Relaxed structures: HfSe3 on InSe

In the stack, the two sheets are strained by up to about 3% to share a cell.

The stack (Hf16In22Se70), relaxed in r2SCAN+rVV10:
108
Lattice="10.7246 0 0 0.3751 14.6734 0 0 0 29.0096" pbc="T T F"
Se 2.29 0.438 7.027
Se 9.154 1.768 7.027
Se 5.285 3.105 7.03
Se 1.419 4.442 7.025
Se 8.281 5.774 7.029
Se 4.412 7.106 7.024
Se 0.553 8.441 7.027
Se 7.41 9.775 7.027
Se 3.542 11.112 7.025
Se 10.403 12.442 7.024
Se 6.533 13.775 7.029
In 10.715 0.005 8.278
In 6.851 1.341 8.273
In 2.979 2.677 8.272
In 9.844 4.008 8.275
In 5.975 5.347 8.27
In 2.113 6.678 8.278
In 8.977 8.013 8.274
In 5.105 9.347 8.268
In 1.242 10.68 8.275
In 8.103 12.013 8.274
In 4.229 13.351 8.275
In 10.712 0.005 11.07
In 6.862 1.342 11.061
In 2.976 2.685 11.062
In 9.848 4.005 11.068
In 5.976 5.347 11.057
In 2.108 6.679 11.071
In 8.979 8.007 11.066
In 5.096 9.35 11.055
In 1.237 10.679 11.07
In 8.107 12.011 11.062
In 4.225 13.353 11.062
Se 2.292 0.448 12.316
Se 9.155 1.764 12.327
Se 5.286 3.106 12.293
Se 1.421 4.445 12.326
Se 8.281 5.764 12.307
Se 4.412 7.114 12.307
Se 0.553 8.443 12.329
Se 7.402 9.766 12.293
Se 3.545 11.118 12.315
Se 10.4 12.438 12.329
Se 6.534 13.773 12.291
Se 2.358 2.893 15.803
Se 7.708 2.912 15.798
Se 10.727 2.944 15.818
Se 2.45 6.569 15.806
Se 5.464 6.595 15.835
Se 10.819 6.602 15.809
Se 2.547 10.225 15.838
Se 5.564 10.277 15.799
Se 10.917 10.283 15.807
Se 2.642 13.885 15.836
Se 7.997 13.905 15.815
Se 5.642 13.954 15.847
Se 11.012 13.962 15.818
Se 5.353 2.937 15.884
Se 7.819 6.589 15.853
Se 7.918 10.245 15.864
Hf 1.137 1.086 17.449
Hf 1.23 4.753 17.443
Hf 1.315 8.42 17.446
Hf 6.507 1.087 17.46
Hf 6.598 4.756 17.463
Hf 6.676 8.428 17.46
Hf 1.409 12.089 17.452
Hf 6.774 12.095 17.457
Se 3.816 1.085 18.43
Se 9.18 1.086 18.427
Se 3.908 4.755 18.428
Se 9.274 4.753 18.427
Se 4 8.422 18.427
Se 9.365 8.422 18.429
Se 4.095 12.089 18.428
Se 9.458 12.092 18.428
Se 1.182 2.922 19.429
Se 6.547 2.921 19.44
Se 1.275 6.588 19.428
Se 6.637 6.592 19.44
Se 1.368 10.255 19.431
Se 6.729 10.26 19.438
Se 1.462 13.926 19.432
Se 6.826 13.926 19.439
Hf 3.861 2.921 20.409
Hf 9.225 2.921 20.409
Hf 3.955 6.589 20.409
Hf 9.319 6.589 20.408
Hf 4.049 10.257 20.409
Hf 9.412 10.258 20.409
Hf 4.143 13.925 20.409
Hf 9.506 13.926 20.409
Se 2.638 1.107 22.035
Se 4.992 1.066 22.035
Se 8.001 1.107 22.036
Se 10.356 1.067 22.035
Se 5.085 4.734 22.035
Se 10.45 4.735 22.035
Se 2.731 4.775 22.035
Se 8.096 4.776 22.035
Se 2.825 8.444 22.035
Se 5.179 8.403 22.035
Se 8.189 8.444 22.035
Se 10.543 8.403 22.035
Se 2.919 12.112 22.035
Se 5.273 12.071 22.036
Se 8.283 12.112 22.035
Se 10.637 12.072 22.035
